Relaxed structures: amorphous SiO2/HfO2 with an oxide layer of 75% Tc and 25% In

Each slab has the added oxide between SiO2 below and HfO2 above. Learned potentials melted, quenched and relaxed it. DFT then relaxed only its middle, for up to 12 steps.

A slab (Hf24In2O120Si24Tc6), relaxed in r2SCAN:
176
Lattice="10.5 0 0 0 10.5 0 0 0 32" pbc="T T F"
O 3.78 10.468 5.378
O 1.109 0.936 5.457
O 6.567 9.819 5.637
O 9.047 0.356 5.668
O 8.426 7.992 5.796
Si 2.573 0.771 6.138
Si 8.095 9.594 6.169
Si 10.237 1.318 6.292
O 10.096 2.97 6.302
O 6.473 6.124 6.294
Si 5.128 10.182 6.303
O 3.135 2.263 6.476
O 8.878 5.301 6.541
Si 7.968 6.648 6.651
O 5.051 3.951 6.822
O 5.435 1.147 6.984
O 4.681 8.892 7.188
Si 4.541 2.48 7.273
Si 9.962 4.317 7.265
Si 5.628 5.337 7.445
O 0.673 5.413 7.544
O 2.347 10.496 7.574
O 10.433 0.871 7.847
O 8.275 9.634 7.782
O 2.32 7.533 7.963
O 4.578 6.407 8.053
O 7.896 7.128 8.22
Si 3.906 7.888 8.201
Si 0.96 6.769 8.438
O 10.276 7.886 8.426
O 6.603 4.826 8.643
Si 1.273 0.52 8.678
O 9.624 3.639 8.711
Si 8.754 8.41 8.734
O 4.354 2.448 8.879
O 1.831 1.877 9.382
O 4.1 8.669 9.61
O 1.011 9.9 9.807
Si 3.137 2.676 9.928
O 1.169 6.319 9.972
O 2.808 4.25 10.098
Si 6.778 5.008 10.226
O 8.422 8.799 10.232
Si 9.451 3.467 10.326
O 8.216 4.438 10.686
O 6.643 6.566 10.655
Si 2.341 5.617 10.832
O 9.243 1.931 10.864
O 3.6 6.604 10.973
O 5.673 4.214 11.117
Si 3.843 8.191 11.13
O 0.187 3.939 11.254
O 3.484 2.079 11.406
Si 1.075 9.568 11.396
O 2.564 9.01 11.739
O 10.419 8.493 11.843
Si 8.813 8.822 11.793
O 5.189 8.324 12.032
Si 6.364 7.189 12.127
O 0.659 0.46 12.154
Si 9.625 1.109 12.233
O 8.621 10.328 12.336
O 1.853 5.469 12.357
O 7.781 7.863 12.603
Si 0.785 4.314 12.729
Si 5.724 4.357 12.75
Si 3.246 2.621 12.909
O 5.906 5.964 13.097
O 1.734 3.063 13.222
O 4.297 3.772 13.286
O 6.933 3.532 13.352
O 9.481 1.903 13.622
O 10.241 4.814 13.803
O 3.49 1.29 13.917
In 8.54 3.992 14.431
O 2.234 9.234 14.531
O 5.13 9.379 15.045
Tc 2.552 0.27 15.079
O 1.031 1.024 15.342
O 7.614 0.092 15.444
O 10.297 7.225 15.473
Hf 9.354 1.174 15.668
O 5.682 3.078 15.882
O 7.434 5.216 15.951
O 8.822 2.891 16.133
Tc 6.347 9.608 16.19
O 2.222 6.401 16.518
O 3.299 0.151 16.598
O 6.973 8.116 16.621
Tc 6.215 4.356 16.842
Tc 0.611 6.836 16.887
O 4.899 5.508 17.191
O 3.515 2.715 17.306
O 9.753 0.545 17.422
O 10.264 5.519 17.648
O 5.685 10.385 17.602
O 0.572 8.31 17.876
O 3.744 8.34 18.045
O 6.723 3.727 18.319
Hf 3.724 6.469 18.644
O 1.324 3.292 18.695
O 2.158 0.867 18.755
Hf 3.793 10.144 18.822
Tc 3.064 2.771 18.918
In 0.121 1.029 19.147
O 1.828 6.319 19.234
O 3.692 4.308 19.427
O 4.277 1.676 19.705
Hf 0.125 4.682 19.721
O 7.281 7.909 19.676
O 8.715 4.477 19.839
Hf 0.97 8.091 19.976
O 10.31 9.74 20.23
O 4.529 6.764 20.345
O 2.686 9.281 20.32
O 5.277 9.787 20.308
O 10.091 6.678 20.395
O 10.176 2.502 20.538
Tc 6.694 8.919 20.872
O 2.434 2.605 21.268
O 7.901 10.06 21.299
O 6.167 2.648 21.407
Hf 7.661 3.946 21.382
O 0.78 4.672 21.661
O 6.588 5.469 21.699
Hf 4.329 2.608 22.05
O 1.055 8.181 22.067
Hf 4.9 6.269 22.242
O 1.193 0.445 22.311
Hf 0.627 2.462 22.257
O 6.296 8.031 22.277
Hf 2.763 9.63 22.293
Hf 9.901 9.823 22.266
Hf 10.223 6.307 22.369
O 3.987 4.517 22.731
O 3.855 0.792 22.77
O 9.332 1.156 22.796
O 9 4.607 22.776
O 3.72 7.945 22.818
O 9.084 7.976 22.791
O 5.152 2.736 24.429
O 10.399 2.736 24.423
O 5.151 6.238 24.43
O 10.402 6.232 24.422
O 5.155 9.733 24.428
O 10.401 9.733 24.423
O 2.627 2.739 24.625
O 7.872 2.737 24.617
O 2.625 6.24 24.624
O 7.874 6.24 24.616
O 2.624 9.74 24.625
O 7.876 9.737 24.617
Hf 3.74 0.989 24.917
Hf 8.989 0.989 24.905
Hf 3.741 4.49 24.914
Hf 8.989 4.488 24.903
Hf 3.739 7.991 24.916
Hf 8.991 7.988 24.904
Hf 1.153 2.737 26.01
Hf 6.406 2.736 26.011
Hf 1.153 6.236 26.01
Hf 6.408 6.238 26.011
Hf 1.151 9.737 26.011
Hf 6.408 9.735 26.011
O 2.3 0.989 26.44
O 5.114 0.987 26.386
O 7.555 0.987 26.433
O 10.36 0.987 26.378
O 2.301 4.488 26.438
O 5.113 4.49 26.386
O 7.554 4.488 26.43
O 10.359 4.488 26.378
O 2.299 7.988 26.439
O 5.112 7.992 26.386
O 7.556 7.986 26.434
O 10.359 7.988 26.378

A slab (Hf24In2O120Si24Tc6), relaxed in r2SCAN:
176
Lattice="10.5 0 0 0 10.5 0 0 0 32" pbc="T T F"
O 0.8 4.905 5.467
O 2.121 7.28 5.451
O 0.813 2.128 5.812
O 10.127 7.461 5.822
O 3.674 9.359 5.756
O 4.831 1.484 5.861
O 3.021 3.514 5.928
Si 0.868 6.426 6.035
O 6.137 9.443 6.091
Si 1.425 3.586 6.215
O 0.05 10.174 6.225
Si 4.831 10.38 6.335
Si 3.241 7.932 6.423
Si 4.372 2.923 6.616
O 5.405 4.219 6.601
O 4.287 6.705 6.607
O 6.742 6.724 6.844
Si 9.913 8.779 6.776
Si 0.687 0.964 6.962
O 8.355 8.876 7.005
Si 6.857 8.357 7.088
Si 5.452 5.758 7.214
O 2.126 0.716 7.705
O 1.055 6.288 7.653
O 1.073 3.748 7.791
O 2.691 8.242 7.94
O 4.603 10.493 7.927
O 10.264 1.556 8.186
O 4.023 2.496 8.159
O 0.096 8.623 8.238
Si 1.317 7.613 8.543
Si 3.498 0.993 8.557
O 6.269 8.581 8.573
O 5.309 5.519 8.821
Si 0.381 2.865 8.945
O 9.626 3.536 9.7
O 3.18 0.584 10.061
O 7.369 4.515 10.07
O 1.503 7.432 10.105
O 1.458 2.634 10.154
Si 6.097 5.487 10.233
Si 6.207 8.549 10.183
O 7.709 1.837 10.553
Si 8.321 3.346 10.623
O 4.719 8.966 10.648
O 6.511 7.009 10.652
O 7.236 9.664 10.838
O 1.635 5.042 11.105
Si 4.074 10.36 11.198
O 5.338 0.895 11.311
O 5.193 4.764 11.347
Si 6.938 0.675 11.401
Si 1.888 6.602 11.399
Si 1.774 3.477 11.5
O 3.384 6.837 11.958
O 3.236 3.21 12.115
O 8.658 3.624 12.193
O 3.221 10.124 12.518
Si 4.579 3.977 12.606
O 0.912 7.109 12.59
O 0.706 3.175 12.697
O 7.253 0.881 12.992
O 5.572 2.915 13.258
Si 9.836 3.795 13.273
Si 3.914 6.703 13.5
O 9.984 5.397 13.579
O 4.267 5.137 13.724
O 4.97 7.8 13.947
Si 6.196 1.615 14.016
In 4.008 9.583 14.294
Tc 0.836 6.46 14.37
O 2.605 7.09 14.442
O 5.169 0.637 14.715
O 9.434 3.139 14.715
O 7.61 4.962 14.916
O 0.014 7.638 15.238
O 7.023 2.282 15.258
O 1.252 5.169 15.402
O 7.767 7.684 15.352
Si 8.07 3.43 15.543
O 2.814 9.61 16.092
Tc 7.9 6.249 16.162
O 0.341 9.779 16.709
O 8.111 3.837 17.084
O 9.344 6.241 17.051
O 6.633 6.199 17.301
Tc 1.734 9.176 17.417
O 10.414 1.638 17.5
O 4.555 0.576 17.826
O 3.072 7.788 17.825
O 7.995 9.082 18.052
O 2.844 2.63 18.224
O 0.642 7.841 18.227
O 0.411 4.141 18.499
In 7.075 4.413 18.782
O 2.014 10.231 18.788
Tc 4.162 1.817 18.874
Tc 10.365 2.518 18.907
O 5.523 2.906 18.97
Hf 0.111 6.158 19.02
O 5.503 8.452 19.184
O 8.738 2.598 19.381
Tc 6.995 9.318 19.364
O 5.264 5.6 19.462
Hf 3.803 7.108 19.463
O 6.701 0.453 19.585
O 8.653 5.566 19.58
O 2.122 5.916 19.68
O 0.707 1.642 20.193
O 3.683 1.19 20.477
O 3.192 8.741 20.793
O 7.768 8.723 20.82
O 0.015 6.566 21.02
Hf 1.877 10.361 21.012
O 7.137 3.846 21.116
O 0.266 9.358 21.086
O 3.566 3.874 21.253
O 0.129 4.08 21.348
Hf 5.378 4.984 21.398
Hf 1.898 5.248 21.635
Hf 8.792 5.338 21.637
O 3.958 6.423 21.637
O 6.817 6.323 21.916
O 8.926 1.578 22.42
O 1.882 1.427 22.46
O 5.461 1.534 22.584
Hf 0.098 8.081 22.617
Hf 3.7 2.483 22.692
Hf 7.196 2.512 22.719
Hf 0.116 2.57 22.694
Hf 3.52 8.067 22.721
Hf 7.325 8.088 22.779
O 1.794 6.801 22.885
O 8.996 6.803 22.971
O 5.406 8.826 23.102
O 1.959 9.349 23.095
O 1.921 3.913 23.23
O 5.374 4.007 23.212
O 8.835 3.993 23.212
O 8.922 9.258 23.245
O 0.154 2.789 24.827
O 3.655 2.792 24.823
O 7.152 2.794 24.825
O 0.153 8.038 24.837
O 3.654 8.04 24.839
O 7.153 8.042 24.839
O 0.155 0.061 25.031
O 3.655 0.067 25.026
O 7.157 0.067 25.028
O 0.157 5.316 25.024
O 3.654 5.319 25.024
O 7.16 5.318 25.029
Hf 1.905 4.204 25.309
Hf 5.405 4.207 25.309
Hf 8.907 4.204 25.312
Hf 1.906 9.452 25.322
Hf 5.405 9.454 25.322
Hf 8.904 9.452 25.324
Hf 0.156 1.538 26.411
Hf 3.656 1.543 26.408
Hf 7.156 1.542 26.409
Hf 0.157 6.785 26.418
Hf 3.656 6.785 26.418
Hf 7.157 6.787 26.42
O 1.906 0.394 26.841
O 5.406 0.395 26.839
O 8.906 0.393 26.844
O 1.908 2.833 26.779
O 5.402 2.834 26.78
O 8.901 2.831 26.782
O 1.905 5.638 26.84
O 5.405 5.639 26.838
O 8.911 5.638 26.842
O 1.906 8.08 26.794
O 5.404 8.08 26.794
O 8.901 8.079 26.796

A slab (Hf24In2O120Si24Tc6), relaxed in r2SCAN:
176
Lattice="10.5 0 0 0 10.5 0 0 0 32" pbc="T T F"
O 8.537 1.519 5.479
O 7.627 9.33 5.515
O 7.318 6.586 5.581
O 9.685 7.836 5.711
O 0.241 3.421 5.821
O 8.149 4.062 5.754
O 1.026 5.926 5.985
Si 9.214 2.897 6.138
O 5.529 4.662 6.126
Si 8.112 7.9 6.145
Si 7.677 0.293 6.209
Si 7.079 5.138 6.315
O 2.837 4.144 6.373
O 6.146 0.677 6.643
Si 1.261 4.443 6.623
Si 0.442 7.311 6.564
O 1.574 8.473 6.829
Si 4.309 4.074 7.051
O 4.557 2.524 7.364
O 8.451 0.153 7.627
O 9.367 2.627 7.736
O 7.882 7.853 7.766
O 7.405 5.312 7.907
Si 5.653 1.527 7.962
O 10.353 6.924 8.014
O 3.285 7.091 8.127
O 0.984 4.418 8.242
Si 2.449 8.462 8.213
Si 8.473 1.536 8.496
O 4.376 4.827 8.486
O 7.002 2.208 8.565
O 3.362 9.729 8.561
Si 7.291 6.694 8.755
O 5.745 7.101 8.903
Si 4.351 6.326 9.062
O 5.224 0.693 9.255
Si 0.073 7.506 9.529
O 1.381 8.452 9.451
Si 0.804 4.645 9.81
Si 3.974 10.421 9.867
O 9.097 1.148 9.953
O 7.871 6.247 10.184
O 9.371 8.355 10.221
O 0.443 6.151 10.321
O 10.115 3.726 10.415
O 3.051 0.975 10.636
O 2.172 4.232 10.583
O 3.981 6.322 10.613
O 4.345 9.282 10.924
O 6.793 8.838 11.348
Si 9.645 0.922 11.466
Si 8.413 8.658 11.526
O 0.744 0.713 11.632
Si 7.697 5.958 11.782
Si 2.254 1.089 12.036
Si 9.803 3.759 12.018
O 6.13 5.582 12.049
Si 4.575 6.087 12.096
Si 5.357 8.91 12.115
O 8.948 10.081 12.06
Si 2.229 4.112 12.203
O 8.549 4.713 12.306
O 9.353 2.241 12.386
O 8.404 7.296 12.443
O 2.529 2.579 12.596
O 0.679 4.318 12.735
O 3.453 5.073 12.762
O 4.735 7.554 12.783
O 2.827 0.131 13.231
O 5.37 10.022 13.3
Si 4.169 0.206 14.156
O 1.342 6.714 14.269
O 4.526 1.797 14.381
O 7.166 1.937 14.592
O 8.87 10.3 14.666
O 5.616 4.459 14.943
O 7.033 7.185 14.874
O 8.765 5.045 15.192
Tc 8.124 0.977 15.594
Tc 4.767 3.162 15.588
O 4.019 10.071 15.629
O 9.65 7.602 15.679
Tc 8.316 6.558 15.761
Tc 1.859 7.094 15.808
O 3.516 6.788 15.923
O 3.232 3.701 16.02
O 1.771 8.793 16.221
O 9.287 1.972 16.306
O 7.041 0.186 16.845
O 5.54 2.615 16.988
O 1.067 6.197 17.127
O 9.691 9.901 17.197
Hf 3.501 9.463 17.441
O 7.778 6.42 17.498
O 5.334 8.515 18.012
O 8.535 3.707 18.3
O 1.665 10.428 18.356
O 4.256 0.424 18.646
Hf 6.385 10.178 18.648
Tc 10.467 10.213 18.637
O 5.345 5.184 18.842
Hf 6.38 6.834 18.845
O 2.865 8.084 18.79
O 9.921 1.362 18.875
O 0 8.311 19
Hf 1.434 6.692 19.13
O 2.511 5.05 19.266
O 7.63 8.778 19.324
O 7.45 1.382 19.405
Tc 8.546 2.778 19.666
Hf 4.08 4.909 20.35
O 10.03 3.18 20.526
O 10.405 6.326 20.506
O 9.858 9.999 20.522
Hf 3.798 1.167 20.599
O 4.783 2.978 20.634
O 7.582 6.488 20.551
O 5.039 6.848 20.628
Hf 9.115 7.971 20.621
O 5.449 10.057 20.621
O 7.476 3.658 20.772
In 3.802 8.496 20.797
O 2.136 2.088 20.928
O 2.323 7.111 21.078
O 2.708 10.1 21.39
Hf 0.898 3.092 22.122
O 2.282 4.646 22.064
In 0.783 10.092 22.113
O 7.47 1.351 22.215
Hf 6.165 2.88 22.174
Hf 6.364 6.783 22.175
O 7.695 8.464 22.176
Hf 0.991 6.244 22.251
Hf 6.567 10.132 22.296
O 5.451 4.88 22.49
O 10.4 8.158 22.52
O 4.894 1.262 22.585
O 10.484 1.367 22.743
O 10.215 4.726 22.745
O 5.096 8.346 22.692
O 0.996 3.04 24.328
O 6.243 3.045 24.307
O 0.994 6.544 24.331
O 6.242 6.549 24.31
O 0.996 10.046 24.329
O 6.241 10.055 24.306
O 3.714 3.047 24.511
O 8.969 3.041 24.515
O 3.712 6.548 24.508
O 8.969 6.545 24.518
O 3.712 10.048 24.509
O 8.968 10.044 24.513
Hf 4.831 1.298 24.79
Hf 10.086 1.293 24.81
Hf 4.83 4.798 24.791
Hf 10.083 4.793 24.813
Hf 4.829 8.299 24.789
Hf 10.085 8.296 24.812
Hf 2.251 3.044 25.91
Hf 7.491 3.043 25.896
Hf 2.251 6.545 25.91
Hf 7.492 6.546 25.897
Hf 2.251 10.046 25.911
Hf 7.492 10.046 25.895
O 0.955 1.297 26.287
O 3.4 1.294 26.327
O 6.199 1.302 26.267
O 8.641 1.292 26.329
O 0.954 4.795 26.287
O 3.398 4.797 26.325
O 6.198 4.8 26.264
O 8.638 4.793 26.328
O 0.955 8.297 26.287
O 3.399 8.296 26.326
O 6.199 8.305 26.26
O 8.639 8.296 26.33

A slab (Hf24In2O120Si24Tc6), relaxed in r2SCAN:
176
Lattice="10.5 0 0 0 10.5 0 0 0 32" pbc="T T F"
O 0.289 7.352 5.477
O 8.168 8.371 5.476
O 7.539 0.433 5.635
O 5.524 9.154 5.607
O 8.546 5.795 5.685
O 2.95 8.216 5.682
O 7.878 3.098 6.011
Si 9.219 7.242 6.01
Si 7.068 9.426 6.077
O 3.415 0.221 6.338
Si 4.06 9.236 6.336
O 9.895 1.526 6.404
O 10.325 4.081 6.382
Si 1.636 7.568 6.403
Si 8.265 1.59 6.512
O 1.94 2.366 6.53
Si 8.732 4.411 6.503
Si 0.412 2.685 6.947
O 2.099 6.208 7.176
Si 2.875 1.327 7.381
O 9.375 7.399 7.627
O 1.203 8.597 7.593
O 7.112 9.356 7.709
O 4.313 8.902 7.888
O 4.19 2.051 8.027
O 8.316 4.594 8.047
O 7.849 1.303 8.091
O 9.588 9.929 8.341
Si 10.303 8.498 8.391
O 1.874 0.763 8.571
O 0.317 2.795 8.576
O 5.764 4.244 8.576
O 3.12 4.274 8.601
Si 2.657 5.803 8.651
Si 8.041 10.284 8.677
Si 4.426 3.384 8.93
O 3.954 6.67 9.107
Si 7.241 4.492 9.25
Si 4.222 8.241 9.336
Si 0.904 1.641 9.564
O 1.512 5.965 9.762
O 10.414 8.053 9.923
O 7.45 5.837 10.181
O 5.516 8.566 10.248
O 2.944 8.787 10.168
O 7.55 10.193 10.188
O 7.523 3.262 10.284
O 10.221 0.942 10.46
O 4.511 3.016 10.489
O 1.936 2.11 10.724
Si 0.564 6.814 10.737
Si 6.209 9.81 11.029
O 5.183 0.555 11.105
O 9.937 5.801 11.265
Si 8.342 5.971 11.561
Si 4.837 2.029 11.713
Si 2.521 8.718 11.717
Si 7.555 3.169 11.912
O 1.411 7.549 11.927
Si 9.794 0.956 12.059
Si 2.071 1.328 12.144
O 2.122 10.202 12.123
O 8.24 7.427 12.243
O 8.636 2.049 12.328
O 6.113 2.66 12.488
O 7.906 4.67 12.464
O 6.717 9.465 12.513
O 9.32 9.967 12.499
O 3.522 1.846 12.679
O 3.778 8.272 12.682
O 3.891 5.375 12.764
O 0.623 1.516 12.875
Si 8.173 8.886 12.999
Tc 4.22 6.762 13.651
O 5.877 6.835 13.969
O 8.291 8.741 14.576
O 2.523 2.773 15.073
O 3.347 6.715 15.085
O 1.1 0.535 15.709
In 7.366 7.944 16.148
Tc 2.374 1.521 16.161
O 3.822 0.515 16.297
O 6.873 5.871 16.3
O 4.871 3.938 16.408
O 9.716 6.963 16.383
O 5.482 8.593 16.394
O 7.489 3.181 16.614
Tc 6.369 4.372 17.042
O 7.473 0.678 17.577
Hf 4.259 9.39 17.571
O 2.072 2.142 17.774
O 2.862 8.08 17.949
Tc 9.914 6.503 17.996
O 10.107 1.21 18.119
O 0.869 5.589 18.077
O 7.925 7.951 18.19
O 8.677 5.355 18.366
O 3.31 4.768 18.547
Tc 8.513 1.179 18.786
O 6.192 4.481 18.792
O 10.445 7.836 19.019
O 2.938 10.4 19.13
O 5.426 9.432 19.22
O 8.049 2.72 19.313
Hf 1.351 1.342 19.608
Hf 1.889 8.563 19.572
O 1.049 3.554 19.667
Tc 2.2 4.85 19.777
Hf 7.13 8.518 19.887
O 8.299 10.359 19.988
O 0.589 10.036 20.069
In 7.746 4.794 20.356
O 1.976 6.571 20.412
O 6.616 6.638 20.579
O 5.804 1.299 20.72
O 10.05 1.611 20.774
O 9.566 5.602 20.884
Hf 4.39 10.434 20.922
O 2.79 1.551 20.97
O 3.062 4.321 21.144
O 3.07 8.76 21.242
O 8.531 8.434 21.538
O 5.799 8.98 21.716
Hf 9.83 10.086 21.707
O 7.891 3.381 21.975
O 0.559 8.429 22.195
Hf 9.613 6.857 22.343
Hf 6.337 2.1 22.416
Hf 6.053 7.193 22.461
Hf 2.361 7.32 22.508
Hf 9.819 2.511 22.559
Hf 3.017 2.618 22.632
O 1.073 3.306 22.665
O 4.824 3.395 22.657
O 4.247 6.448 22.829
O 4.34 0.776 22.907
O 8.109 0.835 22.869
O 0.48 0.672 22.966
O 0.928 6.026 22.987
O 7.784 6.171 23.001
O 2.621 1.993 24.591
O 6.117 1.99 24.589
O 9.62 1.988 24.589
O 2.613 7.241 24.585
O 6.12 7.239 24.587
O 9.622 7.238 24.587
O 2.618 4.715 24.78
O 6.12 4.713 24.781
O 9.62 4.71 24.776
O 2.62 9.967 24.782
O 6.119 9.963 24.779
O 9.62 9.963 24.778
Hf 0.87 0.583 25.072
Hf 4.37 0.584 25.073
Hf 7.87 0.581 25.071
Hf 0.868 5.832 25.069
Hf 4.369 5.831 25.068
Hf 7.871 5.83 25.069
Hf 2.619 3.247 26.173
Hf 6.119 3.245 26.172
Hf 9.62 3.246 26.171
Hf 2.618 8.495 26.169
Hf 6.119 8.496 26.169
Hf 9.62 8.495 26.17
O 0.87 1.955 26.544
O 4.37 1.956 26.546
O 7.869 1.954 26.541
O 0.869 7.204 26.543
O 4.365 7.205 26.536
O 7.871 7.204 26.539
O 0.867 4.397 26.598
O 4.369 4.397 26.598
O 7.871 4.396 26.599
O 0.868 9.646 26.599
O 4.37 9.646 26.598
O 7.868 9.645 26.598

A slab (Hf24In2O120Si24Tc6), relaxed in r2SCAN:
176
Lattice="10.5 0 0 0 10.5 0 0 0 32" pbc="T T F"
O 8.62 4.161 5.423
O 5.714 4.137 5.615
O 0.747 5.16 5.581
O 2.702 7.331 5.708
O 5.277 7.773 5.894
O 3.892 2.138 6.043
O 7.341 6.293 6.032
Si 7.195 4.681 6.093
Si 10.064 4.243 6.242
O 3.81 9.864 6.22
O 3.202 4.806 6.331
Si 2.022 5.938 6.297
Si 4.367 3.67 6.465
Si 3.845 8.242 6.462
O 0.061 2.708 6.591
Si 6.628 7.547 6.748
O 7.486 8.92 6.68
O 9.301 0.423 6.861
Si 3.911 0.792 7.001
Si 8.727 9.537 7.512
O 7.202 4.192 7.631
O 9.757 8.275 7.594
Si 9.943 1.676 7.716
O 9.688 4.899 7.694
O 1.394 6.51 7.68
O 2.667 0.768 8.011
O 5.21 1.019 7.996
O 4.679 3.568 8.055
O 3.847 7.892 8.066
O 6.277 7.185 8.315
Si 0.535 7.675 8.4
Si 8.517 4.153 8.551
O 1.433 8.998 8.644
O 8.979 2.593 8.667
O 0.371 0.977 8.847
Si 1.675 0.043 9.048
Si 5.148 2.332 8.983
O 8.257 10.079 8.962
Si 4.896 7.31 9.173
O 6.546 2.581 9.77
O 10.496 7.068 9.798
O 8.255 5.003 9.853
O 4.278 5.96 9.858
O 4.044 2.234 10.159
O 5.058 8.364 10.398
O 2.303 0.079 10.516
Si 8.435 9.989 10.592
O 10.017 9.995 11.007
O 1.855 5.761 11.088
O 7.695 0.771 11.28
Si 7.037 2.252 11.297
Si 3.459 5.693 11.257
Si 0.445 6.53 11.251
O 7.929 8.574 11.252
Si 8.375 4.968 11.448
Si 4.171 2.662 11.718
O 8.038 3.424 11.847
O 9.874 5.452 11.838
O 3.852 4.246 11.874
O 7.321 6.071 12.004
Si 4.654 8.304 11.98
Si 2.688 0.188 12.073
O 5.687 2.321 12.208
O 3.826 6.931 12.243
O 0.507 7.826 12.236
Si 0.1 9.398 12.41
O 3.886 9.649 12.389
O 3.126 1.694 12.491
Si 7.422 7.627 12.482
O 5.974 8.207 12.898
O 1.394 10.223 12.904
O 9.462 9.666 13.523
O 8.3 7.553 13.845
O 0.038 2.025 14.331
O 8.019 2.921 14.885
Tc 8.925 8.798 15.153
O 10.187 4.56 15.312
Tc 9.626 2.966 15.36
O 0.001 8.79 15.713
O 8.167 10.212 15.675
O 3.39 1.593 15.805
O 8.181 7.626 16.355
O 9.793 2.352 17.069
O 6.899 1.913 17.197
O 0.297 6.798 17.182
O 3.684 5.803 17.386
Tc 3.482 1.619 17.473
O 6.835 9.653 17.872
O 4.652 0.464 18.001
O 3.978 3.149 17.961
O 0.708 4.235 18.086
O 3.052 8.348 18.052
O 1.868 1.266 18.153
In 7.694 7.494 18.335
Tc 7.107 0.753 18.365
O 5.591 7.393 18.352
Tc 0.29 5.841 18.521
Tc 3.9 6.989 18.527
O 8.975 5.643 18.797
O 8.792 0.732 18.94
Hf 0.128 2.177 18.908
O 1.899 6.337 19.23
O 9.117 8.399 19.379
O 6.335 1.174 19.9
O 9.509 3.177 20.224
O 4.095 6.36 20.304
O 0.318 0.7 20.442
O 1.405 2.944 20.414
O 7.079 6.313 20.577
O 0.093 5.782 20.677
Hf 9.215 9.81 20.744
O 3.624 0.934 20.806
O 7.019 3.708 20.813
O 3.901 3.808 20.842
O 3.718 8.935 20.758
In 2.088 4.86 20.9
Hf 8.697 4.95 20.894
O 7.107 9.237 20.869
O 0.496 8.748 20.97
Hf 5.307 10.231 21.114
Hf 5.493 4.968 21.207
Hf 2.014 10.191 21.197
O 8.785 1.107 21.986
Hf 0.185 2.362 22.035
Hf 3.592 2.372 22.25
Hf 7.202 7.661 22.235
Hf 7.255 2.334 22.314
O 2.063 6.442 22.306
Hf 0.188 7.33 22.316
Hf 3.72 7.598 22.306
O 5.554 1.198 22.438
O 8.857 6.367 22.417
O 1.806 1.136 22.555
O 5.439 6.447 22.57
O 9.008 8.85 22.634
O 8.999 3.679 22.681
O 5.42 8.965 22.747
O 1.905 3.668 22.757
O 5.461 3.708 22.808
O 2.149 8.97 22.813
O 0.221 2.527 24.387
O 3.719 2.532 24.384
O 7.228 2.527 24.386
O 0.224 7.776 24.394
O 3.723 7.78 24.392
O 7.232 7.775 24.395
O 0.222 5.054 24.587
O 3.724 5.058 24.579
O 7.224 5.055 24.584
O 0.22 10.304 24.59
O 3.721 10.306 24.584
O 7.224 10.302 24.588
Hf 1.973 3.944 24.868
Hf 5.473 3.945 24.867
Hf 8.973 3.942 24.872
Hf 1.97 9.192 24.877
Hf 5.471 9.193 24.876
Hf 8.973 9.19 24.881
Hf 0.221 1.281 25.974
Hf 3.72 1.282 25.968
Hf 7.222 1.279 25.973
Hf 0.224 6.527 25.979
Hf 3.725 6.528 25.974
Hf 7.226 6.526 25.978
O 1.97 2.577 26.343
O 5.47 2.575 26.338
O 8.971 2.575 26.348
O 5.475 7.824 26.348
O 1.972 0.136 26.399
O 5.47 0.135 26.397
O 8.97 0.134 26.402
O 1.977 5.381 26.396
O 5.474 5.382 26.395
O 8.973 5.38 26.4
O 1.972 7.824 26.351
O 8.976 7.822 26.357
